Relaxed crystal structures

LiTl2IrCl6 (P-3m1), relaxed in r2SCAN+rVV10:
{"group": "P-3m1", "cell": {"a": 6.828, "c": 5.9}, "sites": [["Li", "1a", 0, 0, 0], ["Tl", "2d", "1/3", "2/3", 0.2882], ["Ir", "1b", 0, 0, 0.5], ["Cl", "6i", 0.1627, 0.8373, 0.7301]]}

Tl2HfCl6 (Fm-3m), relaxed in r2SCAN+rVV10:
{"group": "Fm-3m", "cell": {"a": 9.894}, "sites": [["Hf", "4a", 0, 0, 0], ["Tl", "8c", 0.25, 0.25, 0.25], ["Cl", "24e", 0.247, 0, 0]]}

TlPbCl3 (Cmcm), relaxed in r2SCAN+rVV10:
{"group": "Cmcm", "cell": {"a": 4.241, "b": 13.219, "c": 10.683}, "sites": [["Pb", "4a", 0, 0, 0], ["Tl", "4c", 0, 0.2487, 0.25], ["Cl", "4c", 0, 0.9244, 0.25], ["Cl", "8f", 0, 0.643, 0.0534]]}

TlPbLaCl6 (P-6), relaxed in r2SCAN+rVV10:
{"group": "P-6", "cell": {"a": 7.928, "c": 4.263}, "sites": [["La", "1a", 0, 0, 0], ["Tl", "1f", "2/3", "1/3", 0.5], ["Pb", "1d", "1/3", "2/3", 0.5], ["Cl", "3k", 0.249, 1.0052, 0.5], ["Cl", "3j", 0.591, 0.9635, 0]]}

TlBiCl4 (P2/c), relaxed in r2SCAN+rVV10:
{"group": "P2/c", "cell": {"a": 6.96, "b": 7.146, "c": 7.609, "beta": 100.68}, "sites": [["Tl", "2e", 0, 0.7742, 0.25], ["Bi", "2f", 0.5, 0.3378, 0.25], ["Cl", "4g", 0.2544, 0.4163, 0.4848], ["Cl", "4g", 0.2742, 0.0786, 0.0988]]}

TlLaSnCl6 (P3), relaxed in r2SCAN+rVV10:
{"group": "P3", "cell": {"a": 7.936, "c": 4.297}, "sites": [["La", "1a", 0, 0, 0], ["Tl", "1c", "2/3", "1/3", 0.511], ["Sn", "1b", "1/3", "2/3", 0.6419], ["Cl", "3d", 0.2479, 0.0056, 0.5018], ["Cl", "3d", 0.59, 0.9644, 1.0022]]}

TlYSnCl6 (P3), relaxed in r2SCAN+rVV10:
{"group": "P3", "cell": {"a": 8.024, "c": 3.962}, "sites": [["Y", "1a", 0, 0, 0], ["Tl", "1c", "2/3", "1/3", 0.5109], ["Sn", "1b", "1/3", "2/3", 0.6154], ["Cl", "3d", 0.2418, 0.0125, 0.501], ["Cl", "3d", 0.5874, 0.9632, 1.0037]]}

TlSrBiCl6 (P3), relaxed in r2SCAN+rVV10:
{"group": "P3", "cell": {"a": 7.798, "c": 4.465}, "sites": [["Sr", "1a", 0, 0, 0], ["Tl", "1c", "2/3", "1/3", 0.5034], ["Bi", "1b", "1/3", "2/3", 0.6263], ["Cl", "3d", 0.2465, -0.0155, 0.5023], ["Cl", "3d", 0.5672, 0.9572, 0.9966]]}

TlBaBiCl6 (P3), relaxed in r2SCAN+rVV10:
{"group": "P3", "cell": {"a": 7.592, "c": 5.069}, "sites": [["Ba", "1a", 0, 0, 0], ["Tl", "1c", "2/3", "1/3", 0.5084], ["Bi", "1b", "1/3", "2/3", 0.6934], ["Cl", "3d", 0.234, 0.9525, 0.5025], ["Cl", "3d", 0.5704, 0.9873, 0.9971]]}

TlLaGeCl6 (P3), relaxed in r2SCAN+rVV10:
{"group": "P3", "cell": {"a": 7.985, "c": 4.174}, "sites": [["La", "1a", 0, 0, 0], ["Tl", "1c", "2/3", "1/3", 0.9788], ["Ge", "1b", "1/3", "2/3", 0.6836], ["Cl", "3d", 0.2824, 0.0635, 0.5037], ["Cl", "3d", 0.5785, 0.9087, 0.0194]]}

TlPbLaCl6 (Imm2), relaxed in r2SCAN+rVV10:
{"group": "Imm2", "cell": {"a": 4.968, "b": 7.161, "c": 14.619}, "sites": [["Tl", "2a", 0, 0, 0], ["Pb", "2a", 0, 0, 0.3404], ["La", "2a", 0, 0, 0.6666], ["Cl", "4d", 0, 0.2291, 0.5053], ["Cl", "4d", 0, 0.2567, 0.8227], ["Cl", "4d", 0, 0.2726, 0.1726]]}

TlPbAcCl6 (Imm2), relaxed in r2SCAN+rVV10:
{"group": "Imm2", "cell": {"a": 5.031, "b": 7.212, "c": 14.841}, "sites": [["Tl", "2a", 0, 0, 0], ["Pb", "2a", 0, 0, 0.3443], ["Ac", "2a", 0, 0, 0.6688], ["Cl", "4d", 0, 0.2317, 0.5031], ["Cl", "4d", 0, 0.2606, 0.8267], ["Cl", "4d", 0, 0.2662, 0.1741]]}

TlSrBiCl6 (Imm2), relaxed in r2SCAN+rVV10:
{"group": "Imm2", "cell": {"a": 4.957, "b": 7.149, "c": 14.432}, "sites": [["Tl", "2a", 0, 0, 0], ["Sr", "2a", 0, 0, 0.3348], ["Bi", "2a", 0, 0, 0.6641], ["Cl", "4d", 0, 0.2271, 0.5121], ["Cl", "4d", 0, 0.2584, 0.8228], ["Cl", "4d", 0, 0.277, 0.1744]]}

TlAcSnCl6 (P3), relaxed in r2SCAN+rVV10:
{"group": "P3", "cell": {"a": 7.936, "c": 4.485}, "sites": [["Ac", "1a", 0, 0, 0], ["Tl", "1c", "2/3", "1/3", 0.5079], ["Sn", "1b", "1/3", "2/3", 0.6535], ["Cl", "3d", 0.2502, 1.001, 0.5017], ["Cl", "3d", 0.5873, 0.9655, -0.0004]]}
